Relaxed structures from a DFT study of an adlayer of dmap on Ni(111)

They can include metastable forms and reference structures, such as a clean host or a free molecule. Learned potentials proposed many of the starting structures, and made any amorphous part.

A slab (C20H48N4Ni100O4, net moment 64.7 μB), relaxed in rev-vdW-DF2 with the first 50 atoms held:
176
Lattice="12.3637 0 0 -6.1818 10.7072 0 0 0 27.5" pbc="T T F"
Ni 0 0 6
Ni 2.473 0 6
Ni 4.946 0 6
Ni 7.418 0 6
Ni 9.891 0 6
Ni -1.236 2.141 6
Ni 1.236 2.141 6
Ni 3.709 2.141 6
Ni 6.182 2.141 6
Ni 8.655 2.141 6
Ni -2.473 4.283 6
Ni 0 4.283 6
Ni 2.473 4.283 6
Ni 4.946 4.283 6
Ni 7.418 4.283 6
Ni -3.709 6.424 6
Ni -1.236 6.424 6
Ni 1.236 6.424 6
Ni 3.709 6.424 6
Ni 6.182 6.424 6
Ni -4.946 8.566 6
Ni -2.473 8.566 6
Ni 0 8.566 6
Ni 2.473 8.566 6
Ni 4.946 8.566 6
Ni 0 1.428 8.019
Ni 2.473 1.428 8.019
Ni 4.946 1.428 8.019
Ni 7.418 1.428 8.019
Ni 9.891 1.428 8.019
Ni -1.236 3.569 8.019
Ni 1.236 3.569 8.019
Ni 3.709 3.569 8.019
Ni 6.182 3.569 8.019
Ni 8.655 3.569 8.019
Ni -2.473 5.71 8.019
Ni 0 5.71 8.019
Ni 2.473 5.71 8.019
Ni 4.946 5.71 8.019
Ni 7.418 5.71 8.019
Ni -3.709 7.852 8.019
Ni -1.236 7.852 8.019
Ni 1.236 7.852 8.019
Ni 3.709 7.852 8.019
Ni 6.182 7.852 8.019
Ni -4.946 9.993 8.019
Ni -2.473 9.993 8.019
Ni 0 9.993 8.019
Ni 2.473 9.993 8.019
Ni 4.946 9.993 8.019
Ni 1.256 0.7 10.035
Ni 3.705 0.716 10.018
Ni 8.651 0.716 10.031
Ni 11.131 0.714 9.996
Ni 7.419 2.845 10.022
Ni -0.003 2.873 10.04
Ni 2.473 2.862 10.001
Ni 4.96 2.851 10.044
Ni 3.708 5.02 10.041
Ni 6.177 4.997 10.003
Ni 8.661 4.998 10.015
Ni 2.466 7.136 10.015
Ni 7.438 7.121 10.04
Ni -3.704 9.284 10.027
Ni -1.238 9.277 10.01
Ni 6.164 9.264 10.039
Ni 6.175 0.706 10.051
Ni 9.867 2.855 10.062
Ni -1.228 4.989 10.052
Ni 1.213 5 10.081
Ni -0.012 7.121 10.055
Ni 4.934 7.15 10.072
Ni -2.471 7.153 10.069
Ni 1.25 9.305 10.057
Ni 3.72 9.264 10.057
Ni 0.004 0.014 11.979
Ni 4.94 0.013 12.008
Ni 1.244 2.133 11.984
Ni 11.129 2.11 11.977
Ni 3.695 2.186 11.993
Ni 9.892 4.23 12.022
Ni 2.489 4.258 11.989
Ni 4.935 4.301 12.019
Ni 7.381 4.299 11.969
Ni 6.173 6.399 11.992
Ni -0.002 8.569 11.974
Ni 2.472 8.571 12.027
Ni 7.408 8.555 11.963
Ni 3.742 10.7 11.976
Ni 2.421 0.043 12.102
Ni 6.132 2.175 12.059
Ni 8.684 2.157 12.107
Ni -1.196 6.435 12.079
Ni 1.228 6.426 12.07
Ni 3.713 6.412 12.118
Ni 8.605 6.426 12.087
Ni -2.475 8.555 12.078
Ni 1.243 10.681 12.102
Ni 0.041 4.231 12.242
Ni 4.994 8.57 12.245
O 7.374 1.49 13.437
O -2.425 5.601 13.397
O -2.448 10.071 13.415
O 2.503 7.292 13.529
H 6.426 3.56 14.259
H 7.331 8.466 14.262
H -1.386 2.523 14.419
N 0.061 4.077 14.417
H 6.53 6.881 14.438
N 5.218 8.533 14.414
H 6.054 10.463 14.412
H 0.303 1.994 14.541
H 2.067 3.404 14.46
H 1.868 5.178 14.523
H 2.594 9.078 14.553
H -0.079 9.702 14.607
H 4.289 10.43 14.586
C -2.223 5.162 14.749
H -0.314 6.113 14.723
H 4.329 0.752 14.811
H 9.724 4.141 14.827
C 6.514 7.929 14.771
C 2.762 8.004 14.757
C -2.128 10.387 14.785
C 7.186 1.647 14.863
C -0.413 2.757 14.876
C 1.46 4.223 14.877
C 5.216 9.931 14.888
H 4.4 6.692 14.964
H 6.34 1.001 15.137
H 4.685 4.653 15.086
C -0.734 5.152 15.061
H -1.241 8.462 15.114
H -4.237 10.638 15.141
H 9.314 1.715 15.189
C 6.76 3.082 15.2
C 4.2 7.756 15.152
C -0.968 9.522 15.235
H 8.316 6.061 15.44
H 8.584 0.11 15.461
C 8.436 1.189 15.592
H 7.628 3.673 15.581
H 0.793 7.596 15.555
C -2.983 6.063 15.708
H -2.61 7.095 15.653
H -3.559 9.083 15.693
C -3.367 10.165 15.65
C 1.836 7.577 15.887
H 6.669 7.978 15.871
H -0.494 2.734 15.984
H 1.503 4.182 15.987
H 5.33 9.967 15.993
N 5.641 3.127 16.14
C 5.011 4.434 16.116
H -0.598 5.072 16.162
H 4.339 7.95 16.238
H 2.078 6.569 16.255
H -0.73 9.715 16.293
H 3.425 1.919 16.408
H 5.693 5.25 16.455
H 8.368 1.401 16.669
H -2.883 5.703 16.744
H 1.937 8.283 16.728
H 1.7 1.65 16.847
H 4.127 4.439 16.776
N -3.199 10.656 17.016
C 2.754 1.385 17.096
H 6.334 1.691 17.522
C 6.025 2.746 17.49
H -5.142 10.103 17.752
H 6.861 3.371 17.884
H -3.849 8.869 17.913
C -4.056 9.949 17.955
H 2.96 1.736 18.119
H 5.164 2.861 18.164
H -3.853 10.301 18.977

A slab (C20H48N4Ni100O4, net moment 64.6 μB), relaxed in rev-vdW-DF2 with the first 50 atoms held:
176
Lattice="12.3637 0 0 -6.1818 10.7072 0 0 0 27.5" pbc="T T F"
Ni 0 0 6
Ni 2.473 0 6
Ni 4.946 0 6
Ni 7.418 0 6
Ni 9.891 0 6
Ni -1.236 2.141 6
Ni 1.236 2.141 6
Ni 3.709 2.141 6
Ni 6.182 2.141 6
Ni 8.655 2.141 6
Ni -2.473 4.283 6
Ni 0 4.283 6
Ni 2.473 4.283 6
Ni 4.946 4.283 6
Ni 7.418 4.283 6
Ni -3.709 6.424 6
Ni -1.236 6.424 6
Ni 1.236 6.424 6
Ni 3.709 6.424 6
Ni 6.182 6.424 6
Ni -4.946 8.566 6
Ni -2.473 8.566 6
Ni 0 8.566 6
Ni 2.473 8.566 6
Ni 4.946 8.566 6
Ni 0 1.428 8.019
Ni 2.473 1.428 8.019
Ni 4.946 1.428 8.019
Ni 7.418 1.428 8.019
Ni 9.891 1.428 8.019
Ni -1.236 3.569 8.019
Ni 1.236 3.569 8.019
Ni 3.709 3.569 8.019
Ni 6.182 3.569 8.019
Ni 8.655 3.569 8.019
Ni -2.473 5.71 8.019
Ni 0 5.71 8.019
Ni 2.473 5.71 8.019
Ni 4.946 5.71 8.019
Ni 7.418 5.71 8.019
Ni -3.709 7.852 8.019
Ni -1.236 7.852 8.019
Ni 1.236 7.852 8.019
Ni 3.709 7.852 8.019
Ni 6.182 7.852 8.019
Ni -4.946 9.993 8.019
Ni -2.473 9.993 8.019
Ni 0 9.993 8.019
Ni 2.473 9.993 8.019
Ni 4.946 9.993 8.019
Ni 1.237 0.71 10.019
Ni 3.7 0.711 10.028
Ni 6.181 0.72 10.018
Ni 8.65 0.726 10.028
Ni 11.129 0.721 9.997
Ni 2.475 2.848 10.028
Ni 7.415 2.856 10.023
Ni -1.224 4.987 10.045
Ni 3.705 4.99 10.003
Ni 6.172 4.996 10.011
Ni 8.658 5.001 10.024
Ni -2.471 7.133 10.016
Ni 2.466 7.134 10.006
Ni 7.437 7.131 10.045
Ni 4.946 7.159 10.039
Ni -3.714 9.298 10.043
Ni -1.212 9.26 10.039
Ni 1.235 9.308 10.048
Ni 3.709 9.268 10.049
Ni 6.16 9.265 10.048
Ni 4.931 2.832 10.081
Ni 0.014 2.871 10.071
Ni 9.868 2.865 10.071
Ni 1.216 5.007 10.101
Ni 0.001 7.133 10.063
Ni 9.91 0.01 11.964
Ni 1.211 2.126 12.028
Ni 11.123 2.113 11.988
Ni 6.158 2.175 12.045
Ni 9.892 4.245 12.044
Ni 2.502 4.275 11.994
Ni 4.933 4.292 12.02
Ni 7.378 4.317 11.984
Ni 3.742 6.387 11.972
Ni 6.17 6.424 11.996
Ni -1.206 6.453 12.021
Ni -2.478 8.579 11.983
Ni 2.491 8.584 11.981
Ni 7.404 8.569 12
Ni -1.231 10.681 11.966
Ni 6.16 10.698 11.983
Ni 7.415 0.021 12.073
Ni 3.725 2.13 12.117
Ni 8.683 2.177 12.114
Ni 1.295 6.395 12.094
Ni 8.597 6.462 12.084
Ni 0.001 8.588 12.101
Ni -3.73 10.662 12.096
Ni 0.026 4.256 12.246
Ni 4.914 8.568 12.235
O -2.431 5.695 13.354
O 7.366 1.554 13.483
O 1.495 7.881 13.507
O 2.695 1.233 13.564
H 5.04 0.024 14.193
H 7.162 3.99 14.274
N -0.102 4.196 14.434
H 3.601 6.76 14.412
N 4.71 8.554 14.369
H -0.307 2.105 14.517
H 10.52 2.986 14.513
H 1.797 3.262 14.498
H 6.022 6.894 14.473
H 6.815 8.484 14.536
H -2.475 9.6 14.525
H 3.847 10.5 14.47
H 1.828 5.043 14.598
H -0.163 6.274 14.596
H 2.208 9.43 14.62
H 5.609 10.434 14.635
C 2.145 8.335 14.712
H 5.821 1.803 14.81
C 6.92 1.89 14.811
C -2.19 5.628 14.761
C 3.182 0.934 14.885
C -0.817 2.996 14.908
C 1.293 4.139 14.925
C 3.557 7.757 14.891
C 5.94 7.912 14.88
C 4.675 9.928 14.914
C -1.984 10.518 14.881
C -0.708 5.415 15.014
H 4.669 3.538 15.103
H -2.017 7.75 15.082
C 7.258 3.336 15.183
H 9.582 4.785 15.155
H -3.684 7.131 15.151
H 3.643 1.862 15.266
H 5.192 5.216 15.259
H -4.636 10.352 15.334
C -2.642 6.916 15.428
H 8.31 3.376 15.509
H 1.23 1.354 15.742
H 0.937 10.625 15.682
C 1.996 0.55 15.775
C 7.489 0.936 15.843
H 8.59 0.937 15.798
C 5.111 4.257 15.808
H 0.251 8.292 15.77
C 1.299 8.007 15.941
H -1.586 10.345 15.894
H -0.834 2.963 16.019
H 1.309 4.077 16.035
H 3.735 7.62 15.979
H 5.921 7.873 15.99
H 4.575 9.907 16.02
H -0.551 5.397 16.116
H 1.341 6.936 16.186
N 6.406 3.781 16.282
H -2.569 6.845 16.525
H 7.275 5.719 16.619
H 4.423 4.392 16.658
H 7.175 1.267 16.846
H 1.674 8.57 16.81
C 7.044 4.765 17.142
N 2.377 0.246 17.154
H 3.777 1.814 17.389
H -5.224 9.422 17.36
H 7.983 4.357 17.544
H 0.376 0.312 17.931
C 2.866 1.421 17.863
H 2.11 2.242 17.897
C -4.916 10.347 17.868
H 6.379 4.997 17.989
H 3.116 1.145 18.897
H -4.608 10.096 18.893

A slab (C20H48N4Ni100O4, net moment 64.7 μB), relaxed in rev-vdW-DF2 with the first 50 atoms held:
176
Lattice="12.3637 0 0 -6.1818 10.7072 0 0 0 27.5" pbc="T T F"
Ni 0 0 6
Ni 2.473 0 6
Ni 4.946 0 6
Ni 7.418 0 6
Ni 9.891 0 6
Ni -1.236 2.141 6
Ni 1.236 2.141 6
Ni 3.709 2.141 6
Ni 6.182 2.141 6
Ni 8.655 2.141 6
Ni -2.473 4.283 6
Ni 0 4.283 6
Ni 2.473 4.283 6
Ni 4.946 4.283 6
Ni 7.418 4.283 6
Ni -3.709 6.424 6
Ni -1.236 6.424 6
Ni 1.236 6.424 6
Ni 3.709 6.424 6
Ni 6.182 6.424 6
Ni -4.946 8.566 6
Ni -2.473 8.566 6
Ni 0 8.566 6
Ni 2.473 8.566 6
Ni 4.946 8.566 6
Ni 0 1.428 8.019
Ni 2.473 1.428 8.019
Ni 4.946 1.428 8.019
Ni 7.418 1.428 8.019
Ni 9.891 1.428 8.019
Ni -1.236 3.569 8.019
Ni 1.236 3.569 8.019
Ni 3.709 3.569 8.019
Ni 6.182 3.569 8.019
Ni 8.655 3.569 8.019
Ni -2.473 5.71 8.019
Ni 0 5.71 8.019
Ni 2.473 5.71 8.019
Ni 4.946 5.71 8.019
Ni 7.418 5.71 8.019
Ni -3.709 7.852 8.019
Ni -1.236 7.852 8.019
Ni 1.236 7.852 8.019
Ni 3.709 7.852 8.019
Ni 6.182 7.852 8.019
Ni -4.946 9.993 8.019
Ni -2.473 9.993 8.019
Ni 0 9.993 8.019
Ni 2.473 9.993 8.019
Ni 4.946 9.993 8.019
Ni 1.242 0.711 10.014
Ni 3.701 0.721 10.03
Ni 6.188 0.719 10.022
Ni 8.652 0.72 10.03
Ni 11.127 0.718 9.995
Ni 2.48 2.855 10.02
Ni 7.415 2.852 10.023
Ni -1.229 4.986 10.05
Ni 3.711 5.018 10.041
Ni 6.174 4.993 10.012
Ni 8.658 4.998 10.024
Ni -2.476 7.133 10.016
Ni -0.007 7.126 10.046
Ni 2.47 7.135 10.012
Ni 7.435 7.125 10.044
Ni -3.714 9.306 10.038
Ni -1.233 9.277 9.995
Ni 6.163 9.262 10.038
Ni 4.933 2.839 10.088
Ni 0.009 2.871 10.056
Ni 9.867 2.863 10.068
Ni 1.215 5 10.076
Ni 4.937 7.149 10.078
Ni 1.251 9.305 10.06
Ni 3.72 9.263 10.058
Ni 12.358 0.002 11.966
Ni 1.213 2.133 11.998
Ni 11.126 2.109 11.98
Ni 2.491 4.271 11.977
Ni 4.936 4.297 12.029
Ni 7.385 4.304 11.987
Ni 6.181 6.407 12.004
Ni -1.207 6.465 12.037
Ni -4.931 8.571 11.979
Ni -2.475 8.582 11.975
Ni -0.026 8.581 11.989
Ni 2.468 8.568 12.027
Ni -1.23 10.674 11.96
Ni 3.738 10.699 11.972
Ni 3.721 2.132 12.124
Ni 6.158 2.17 12.051
Ni 8.694 2.16 12.1
Ni 9.893 4.238 12.052
Ni 1.224 6.435 12.056
Ni 3.72 6.417 12.123
Ni 8.611 6.449 12.085
Ni -3.717 10.678 12.114
Ni 1.238 10.673 12.102
Ni 0.025 4.251 12.226
Ni 5.004 8.577 12.254
O 7.394 1.476 13.428
O -2.403 5.677 13.377
O 2.512 7.284 13.527
O 2.741 1.23 13.61
H -1.129 10.582 14.155
H 1.898 3.262 14.406
H 7.54 3.779 14.44
N -0.011 4.176 14.386
N 5.202 8.623 14.434
H -5.05 8.765 14.352
H 5.881 10.612 14.43
H -0.151 2.085 14.519
H 10.646 2.919 14.509
H 1.915 5.05 14.469
H -0.098 6.25 14.544
H 6.671 7.107 14.499
H 2.631 9.086 14.521
H -2.541 9.59 14.587
H 4.121 10.453 14.554
C 2.778 8.015 14.745
H 5.937 1.723 14.848
C 7.038 1.698 14.806
C 1.403 4.146 14.828
C -2.109 5.588 14.774
C 6.538 8.146 14.835
C 3.324 0.973 14.901
C -0.688 2.967 14.893
H 4.459 6.721 14.919
C 5.074 10.022 14.89
C -1.951 10.469 14.889
C -0.619 5.384 14.982
H -1.929 7.709 15.099
C 4.219 7.773 15.145
H 3.898 1.879 15.171
H 5.025 3.689 15.167
H -2.686 4.738 15.177
C 7.544 3.057 15.296
H -3.583 7.076 15.286
H 0.964 10.313 15.34
H 5.866 5.222 15.462
C -2.525 6.867 15.48
H 8.589 2.946 15.632
H 0.783 7.817 15.554
H -4.564 10.596 15.594
H 8.645 0.535 15.659
C 7.544 0.57 15.682
C 2.201 0.763 15.924
H 1.519 1.639 15.917
H 1.456 4.106 15.937
C 5.566 4.262 15.935
C 1.822 7.641 15.866
H 6.652 8.201 15.94
H -1.52 10.286 15.885
H -0.691 2.958 16.004
H 5.149 10.081 15.997
H -0.427 5.37 16.078
H 1.933 6.59 16.168
H 4.349 7.935 16.237
N 6.726 3.524 16.415
H -2.374 6.787 16.568
H 7.22 0.742 16.721
H 2.023 8.277 16.743
H 4.878 4.477 16.769
H 7.842 5.277 16.962
N 2.684 0.494 17.28
H 4.293 1.871 17.282
C 7.472 4.314 17.382
H 8.336 3.741 17.75
H -5.074 9.887 17.722
C 3.384 1.635 17.854
H 2.746 2.552 17.889
C 1.582 0.083 18.134
H 0.796 0.87 18.233
H 6.825 4.55 18.241
H 3.689 1.395 18.883
H -4.225 10.557 19.141

A slab (C25H60N5Ni100O5, net moment 64.9 μB), relaxed in rev-vdW-DF2 with the first 50 atoms held:
195
Lattice="12.3637 0 0 -6.1818 10.7072 0 0 0 27.5" pbc="T T F"
Ni 0 0 6
Ni 2.473 0 6
Ni 4.946 0 6
Ni 7.418 0 6
Ni 9.891 0 6
Ni -1.236 2.141 6
Ni 1.236 2.141 6
Ni 3.709 2.141 6
Ni 6.182 2.141 6
Ni 8.655 2.141 6
Ni -2.473 4.283 6
Ni 0 4.283 6
Ni 2.473 4.283 6
Ni 4.946 4.283 6
Ni 7.418 4.283 6
Ni -3.709 6.424 6
Ni -1.236 6.424 6
Ni 1.236 6.424 6
Ni 3.709 6.424 6
Ni 6.182 6.424 6
Ni -4.946 8.566 6
Ni -2.473 8.566 6
Ni 0 8.566 6
Ni 2.473 8.566 6
Ni 4.946 8.566 6
Ni 0 1.428 8.019
Ni 2.473 1.428 8.019
Ni 4.946 1.428 8.019
Ni 7.418 1.428 8.019
Ni 9.891 1.428 8.019
Ni -1.236 3.569 8.019
Ni 1.236 3.569 8.019
Ni 3.709 3.569 8.019
Ni 6.182 3.569 8.019
Ni 8.655 3.569 8.019
Ni -2.473 5.71 8.019
Ni 0 5.71 8.019
Ni 2.473 5.71 8.019
Ni 4.946 5.71 8.019
Ni 7.418 5.71 8.019
Ni -3.709 7.852 8.019
Ni -1.236 7.852 8.019
Ni 1.236 7.852 8.019
Ni 3.709 7.852 8.019
Ni 6.182 7.852 8.019
Ni -4.946 9.993 8.019
Ni -2.473 9.993 8.019
Ni 0 9.993 8.019
Ni 2.473 9.993 8.019
Ni 4.946 9.993 8.019
Ni 1.229 0.708 10.01
Ni 3.704 0.733 10.017
Ni 6.183 0.734 10.025
Ni 8.664 0.708 10.023
Ni 9.908 2.849 10.041
Ni -0.01 2.858 10.016
Ni 2.459 2.854 10.036
Ni 4.955 2.855 10.039
Ni -1.236 5.024 10.043
Ni 1.257 4.985 10.043
Ni 3.709 4.995 10.02
Ni 8.648 4.989 10.012
Ni -0.008 7.133 10.021
Ni 7.412 7.139 10.019
Ni 2.475 7.151 10.025
Ni -3.687 9.264 10.047
Ni -1.239 9.272 10.018
Ni 3.705 9.279 10.022
Ni 11.118 0.713 10.059
Ni 7.401 2.869 10.079
Ni 6.169 4.998 10.065
Ni -2.484 7.133 10.062
Ni 4.973 7.146 10.069
Ni 1.225 9.254 10.054
Ni 6.173 9.297 10.066
Ni 4.934 0.004 11.955
Ni 7.393 -0.001 11.957
Ni 1.233 2.147 12.001
Ni 3.699 2.091 12.015
Ni 8.665 2.137 11.983
Ni -2.451 4.279 11.995
Ni -0.008 4.315 11.996
Ni 4.959 4.297 12.036
Ni 1.253 6.416 11.988
Ni 3.7 6.426 11.977
Ni 8.643 6.415 12.012
Ni -4.944 8.589 12.001
Ni -3.688 10.693 11.986
Ni 9.849 0.014 12.086
Ni 11.083 2.18 12.105
Ni 2.415 4.307 12.094
Ni 7.444 4.255 12.071
Ni -1.238 6.391 12.1
Ni 6.158 6.465 12.114
Ni -2.513 8.594 12.121
Ni 0.011 8.572 12.054
Ni 2.439 8.557 12.098
Ni 4.945 8.58 12.088
Ni -6.156 10.677 12.081
Ni 6.193 2.113 12.198
O 0.047 1.465 13.395
O 3.735 3.498 13.372
O 7.447 5.759 13.483
O -1.186 7.856 13.466
O 3.679 9.232 13.487
H 8.171 1.326 14.28
N 6.181 2.01 14.338
H 7.989 3.089 14.339
H 4.31 6.886 14.317
H 0.159 10.631 14.333
H 0.663 6.332 14.416
H 2.159 0.486 14.489
H 4.679 0.521 14.51
H -3.814 7.142 14.517
H -2.731 4.858 14.605
C 7.594 2.146 14.732
C 3.937 3.131 14.744
H 5.865 4.045 14.697
C 5.721 0.695 14.812
C 0.373 1.654 14.789
C 7.976 6.228 14.751
C -0.699 7.938 14.834
H 3.486 2.134 14.883
H 0.866 2.642 14.868
H 2.63 7.098 14.882
H 0.088 8.709 14.85
C 3.811 8.903 14.886
H 10.743 2.38 15.011
C 5.43 3.087 15.023
C 3.671 7.408 15.053
C 1.323 0.549 15.209
H -0.819 5.812 15.24
C -0.066 6.609 15.2
H 6.349 7.524 15.199
H 4.824 9.227 15.196
H -5.374 10.282 15.184
H 2.231 4.324 15.311
H -2.266 9.318 15.255
H 9.071 0.042 15.394
C 8.91 5.205 15.366
H 1.765 9.38 15.387
H 10.965 0.683 15.499
C -0.957 1.688 15.565
C 3.248 4.114 15.676
H 3.798 5.06 15.722
H 6.05 5.84 15.663
C 6.815 6.641 15.662
C -1.831 8.435 15.75
C 2.782 9.701 15.695
H 7.699 2.115 15.837
H 8.37 4.338 15.761
H -2.637 7.689 15.82
H 5.827 0.618 15.912
H 5.588 2.981 16.119
H 3.988 7.1 16.059
H 1.728 0.719 16.217
H -2.904 5.659 16.203
H 0.467 6.668 16.16
H -0.962 4.123 16.477
H 3.182 3.696 16.694
H 6.789 9.017 16.871
H 4.053 0.077 16.962
N -0.945 2.091 16.963
N 7.237 6.971 17.031
N -1.375 8.816 17.098
C -0.503 3.448 17.211
H 0.601 3.58 17.158
N 2.963 9.633 17.152
H 2.578 7.551 17.349
H 9.228 1.028 17.389
C 6.595 8.173 17.546
H 7.559 4.964 17.617
C -2.158 9.922 17.64
H 11.553 0.133 17.697
H 7.596 0.317 17.683
H -0.85 6.846 17.682
H 5.493 8.073 17.666
H 1.16 8.602 17.651
C 8.693 0.158 17.797
C 2.26 8.509 17.774
H -3.224 9.65 17.807
C -0.433 1.139 17.93
H 0.678 1.1 17.986
C 7.038 5.866 17.959
C -1.443 7.697 18.038
H 5.958 5.613 18.085
H -0.824 3.763 18.219
H -2.489 7.351 18.189
H 7.02 8.423 18.531
H -1.732 10.231 18.608
H 2.493 8.493 18.85
H 8.909 0.101 18.875
H -0.795 1.416 18.934
H 7.439 6.136 18.948
H -1.034 8.011 19.01

A slab (C25H60N5Ni100O5, net moment 64.9 μB), relaxed in rev-vdW-DF2 with the first 50 atoms held:
195
Lattice="12.3637 0 0 -6.1818 10.7072 0 0 0 27.5" pbc="T T F"
Ni 0 0 6
Ni 2.473 0 6
Ni 4.946 0 6
Ni 7.418 0 6
Ni 9.891 0 6
Ni -1.236 2.141 6
Ni 1.236 2.141 6
Ni 3.709 2.141 6
Ni 6.182 2.141 6
Ni 8.655 2.141 6
Ni -2.473 4.283 6
Ni 0 4.283 6
Ni 2.473 4.283 6
Ni 4.946 4.283 6
Ni 7.418 4.283 6
Ni -3.709 6.424 6
Ni -1.236 6.424 6
Ni 1.236 6.424 6
Ni 3.709 6.424 6
Ni 6.182 6.424 6
Ni -4.946 8.566 6
Ni -2.473 8.566 6
Ni 0 8.566 6
Ni 2.473 8.566 6
Ni 4.946 8.566 6
Ni 0 1.428 8.019
Ni 2.473 1.428 8.019
Ni 4.946 1.428 8.019
Ni 7.418 1.428 8.019
Ni 9.891 1.428 8.019
Ni -1.236 3.569 8.019
Ni 1.236 3.569 8.019
Ni 3.709 3.569 8.019
Ni 6.182 3.569 8.019
Ni 8.655 3.569 8.019
Ni -2.473 5.71 8.019
Ni 0 5.71 8.019
Ni 2.473 5.71 8.019
Ni 4.946 5.71 8.019
Ni 7.418 5.71 8.019
Ni -3.709 7.852 8.019
Ni -1.236 7.852 8.019
Ni 1.236 7.852 8.019
Ni 3.709 7.852 8.019
Ni 6.182 7.852 8.019
Ni -4.946 9.993 8.019
Ni -2.473 9.993 8.019
Ni 0 9.993 8.019
Ni 2.473 9.993 8.019
Ni 4.946 9.993 8.019
Ni 1.23 0.712 10.014
Ni 3.706 0.734 10.024
Ni 8.652 0.712 10.017
Ni 4.953 2.849 10.04
Ni 9.908 2.846 10.042
Ni -0.012 2.856 10.018
Ni 2.459 2.853 10.043
Ni -1.236 5.024 10.042
Ni 1.256 4.989 10.041
Ni 3.705 4.996 10.014
Ni 8.649 4.988 10.01
Ni -0.005 7.134 10.019
Ni 4.97 7.13 10.044
Ni 7.412 7.14 10.016
Ni 2.475 7.164 10.044
Ni -3.682 9.267 10.044
Ni -1.239 9.275 10.017
Ni 3.702 9.279 10.026
Ni 6.185 9.308 10.042
Ni 6.197 0.728 10.06
Ni 11.11 0.709 10.074
Ni 7.398 2.868 10.085
Ni 6.173 4.994 10.054
Ni -2.481 7.134 10.061
Ni 1.223 9.268 10.055
Ni 4.931 0 11.966
Ni 7.388 0.002 12.019
Ni 1.224 2.143 12.006
Ni 3.694 2.079 12.035
Ni 8.665 2.15 11.984
Ni -2.451 4.277 11.993
Ni -0.005 4.313 11.997
Ni 4.953 4.306 12.006
Ni 1.26 6.418 11.994
Ni 3.712 6.447 11.988
Ni 8.641 6.417 12
Ni -4.938 8.594 11.993
Ni -0.006 8.559 12.035
Ni 4.976 8.562 11.989
Ni -3.694 10.691 11.992
Ni 11.082 2.176 12.113
Ni 2.42 4.314 12.081
Ni 7.442 4.255 12.074
Ni -1.235 6.386 12.099
Ni 6.158 6.462 12.105
Ni 2.474 8.527 12.118
Ni -2.515 8.594 12.123
Ni 3.686 10.692 12.064
Ni 6.194 10.674 12.096
Ni 6.185 2.119 12.22
O 0.05 1.475 13.43
O 3.745 3.527 13.351
O 7.446 5.751 13.468
O -1.193 7.853 13.462
O 2.676 9.864 13.569
H 5.238 8.986 14.122
H 7.906 1.017 14.446
N 6.079 2.061 14.371
H 8.063 2.788 14.383
H -2.652 4.857 14.443
H 0.775 6.464 14.424
H -0.33 10.686 14.429
H -3.764 7.093 14.498
H 3.996 7.75 14.523
H 4.324 0.874 14.558
H 6.051 4.138 14.559
H 1.421 2.314 14.707
C 8.034 6.175 14.728
C 0.502 1.703 14.787
C 7.485 1.96 14.813
C 4.012 3.496 14.753
C -0.696 7.978 14.825
C 4.425 8.719 14.829
H 0.045 8.793 14.818
C 3.337 9.761 14.848
H -4.665 10.512 14.801
C 5.378 0.866 14.87
H 4.047 5.646 14.918
C 5.503 3.283 14.982
H -0.624 3.524 15.042
H 9.955 0.052 15.052
H 3.439 2.649 15.181
H 2.452 4.91 15.201
C 8.996 5.128 15.242
H -0.691 5.843 15.228
C 0.011 6.688 15.193
H 10.814 2.03 15.324
H 6.48 7.492 15.316
H -2.327 9.278 15.255
C 0.83 0.379 15.447
C 3.53 4.793 15.383
C -0.575 2.515 15.516
H 8.481 4.221 15.572
H 6.098 10.497 15.598
H 6.115 5.808 15.695
C 6.918 6.568 15.708
C -1.845 8.418 15.749
H 1.944 8.395 15.703
H -2.609 7.628 15.825
H 4.842 8.612 15.838
H 7.545 1.986 15.924
H 5.458 0.81 15.974
C 2.336 9.392 15.951
H 1.477 10.096 15.962
H 5.683 3.248 16.079
H -2.807 5.53 16.097
H 0.524 6.773 16.162
H 1.297 0.535 16.43
H 3.714 4.808 16.47
H 1.736 2.735 16.909
H 3.834 0.006 16.966
N -0.373 2.576 16.964
H 0.889 4.31 17
H 10.282 0.378 17.145
N 7.389 6.809 17.081
N -1.406 8.825 17.096
H 6.828 8.838 17.116
H 9.923 2.74 17.318
C 0.863 3.249 17.337
N 2.966 9.305 17.272
H -1.568 4.297 17.432
H 7.805 4.775 17.493
C -1.498 3.206 17.639
H -0.728 6.899 17.681
C 6.694 7.925 17.712
C -2.277 9.859 17.651
H 1.89 7.595 17.85
H 5.601 7.746 17.833
H -3.307 9.491 17.844
C 3.353 10.605 17.792
H 8.663 0.589 17.9
C 7.27 5.628 17.926
C -1.392 7.698 18.03
H 6.206 5.327 18.076
H -2.408 7.267 18.166
C 2.105 8.61 18.218
H 0.967 3.236 18.433
H 1.134 9.13 18.376
H -1.858 10.215 18.606
H -1.396 3.074 18.728
H 7.121 8.103 18.711
H 3.812 10.482 18.785
H 7.705 5.835 18.916
H -1.022 8.04 19.009
H 2.621 8.523 19.186
